Relaxed crystal structures

Al4O2(BO4)(BO3) (Cmc21), relaxed in r2SCAN:
{"group": "Cmc2_1", "cell": {"a": 5.495, "b": 15.3, "c": 7.09}, "sites": [["Al", "8b", 0.2548, 0.1247, 0.5], ["Al", "4a", 0, 0.056, 0.8795], ["Al", "4a", 0, 0.2356, 0.7729], ["B", "4a", 0, 0.2146, 0.1646], ["B", "4a", 0, 0.5248, 0.8182], ["O", "4a", 0, 0.1613, 0.9788], ["O", "4a", 0, 0.0914, 0.6453], ["O", "4a", 0, 0.5801, 0.672], ["O", "4a", 0, 0.3429, 0.8529], ["O", "4a", 0, 0.1598, 0.333], ["O", "8b", 0.2782, 0.9963, 0.8961], ["O", "8b", 0.2775, 0.2298, 0.6486]]}
